Relaxed structures: Fm-3m Au(110) on R-3m RbHoS2(10-14)

3 cells of Au(110) on 1 of RbHoS2(10-14), with [001] along [1-210]; the film is strained by +2.2% and −2.2% in the plane and +0.2% along its normal. The learned potential PET-MAD placed the film on the substrate, for up to three pairs of terminations. DFT then relaxed up to 6 Å on each side of the interface, with the rest of the substrate held and the rest of the film rigid, and the same atoms of each slab alone.

The interface (24 Au, 7 Ho, 7 Rb and 14 S atoms), relaxed in r2SCAN+rVV10:
52
Lattice="4.0225 0 0 0 8.9111 0 0 0 44.8" pbc="T T F"
S 2.013 0.568 7.119
Rb 0.006 6.814 7.073
S 2.012 4.207 7.547
Ho 0 2.296 7.559
S 0.001 2.391 10.202
Ho 2.011 4.304 10.308
Rb 2.013 8.681 10.301
S 0 6.141 10.521
S 2.011 4.248 13.093
Rb 0 1.648 13.32
Ho 0 6.104 13.32
S 2.011 7.959 13.548
S 0 6.064 16.066
Rb 2.011 3.464 16.293
Ho 2.011 7.919 16.293
S 0 0.863 16.521
S 2.011 7.88 19.038
Ho 0 0.824 19.266
Rb 0 5.28 19.266
S 2.011 2.679 19.494
S 0.004 0.775 22.008
Ho 2.015 2.628 22.234
Rb 2.015 7.088 22.19
S 0.005 4.461 22.504
S 2.019 2.589 24.98
S 2.019 6.252 25.199
Rb 0.011 0.008 25.276
Ho 0.008 4.444 25.256
Au 2.035 2.762 27.495
Au 2.034 5.868 27.59
Au 2.032 8.78 27.903
Au 0.022 4.294 28.818
Au 0.022 1.397 29.001
Au 0.022 7.262 29.056
Au 2.034 2.856 30.396
Au 2.034 5.746 30.41
Au 2.034 8.77 30.644
Au 0.024 1.399 31.949
Au 0.024 4.305 31.92
Au 0.024 7.222 31.964
Au 2.035 2.822 33.419
Au 2.035 5.793 33.419
Au 2.035 8.763 33.419
Au 0.022 1.337 34.842
Au 0.022 4.307 34.842
Au 0.022 7.278 34.842
Au 2.035 2.818 36.417
Au 2.035 5.789 36.417
Au 2.035 8.759 36.417
Au 0.026 1.333 37.691
Au 0.026 4.303 37.691
Au 0.026 7.273 37.691

The slab of R-3m RbHoS2(10-14) alone (7 Ho, 7 Rb and 14 S atoms), relaxed in r2SCAN+rVV10:
28
Lattice="4.0225 0 0 0 8.9111 0 0 0 32" pbc="T T F"
S 2.013 0.568 6.826
Rb 0.006 6.814 6.78
Ho 0 2.296 7.265
S 2.012 4.207 7.254
S 0.001 2.391 9.908
Ho 2.011 4.304 10.015
Rb 2.013 8.681 10.007
S 0 6.141 10.227
S 2.011 4.248 12.799
Rb 0 1.648 13.027
Ho 0 6.104 13.027
S 2.011 7.959 13.255
S 0 6.064 15.772
Rb 2.011 3.464 16
Ho 2.011 7.919 16
S 0 0.863 16.227
S 2.011 7.88 18.745
Ho 0 0.824 18.973
Rb 0 5.28 18.973
S 2.011 2.679 19.2
S 0.001 0.791 21.752
Ho 2.012 2.612 21.961
Rb 2.012 7.148 21.965
S 0.001 4.51 22.079
S 2.012 2.713 24.706
Ho 0.001 4.604 24.688
S 2.012 6.32 25.133
Rb 0.001 0.095 25.201

The strained slab of Fm-3m Au(110) alone (24 Au atoms), relaxed in r2SCAN+rVV10:
24
Lattice="4.0225 0 0 0 8.9111 0 0 0 23.04" pbc="T T F"
Au 2.042 2.822 6.531
Au 2.042 5.79 6.53
Au 2.042 8.757 6.532
Au 0.031 1.335 7.795
Au 0.031 4.306 7.8
Au 0.031 7.274 7.801
Au 2.04 2.822 9.348
Au 2.041 5.793 9.35
Au 2.04 8.766 9.349
Au 0.028 1.342 10.767
Au 0.028 4.311 10.768
Au 0.028 7.282 10.768
Au 2.038 2.829 12.264
Au 2.038 5.8 12.264
Au 2.038 8.77 12.264
Au 0.025 1.344 13.687
Au 0.025 4.314 13.687
Au 0.025 7.284 13.687
Au 2.038 2.825 15.262
Au 2.038 5.796 15.262
Au 2.038 8.766 15.262
Au 0.029 1.339 16.537
Au 0.029 4.31 16.537
Au 0.029 7.28 16.537
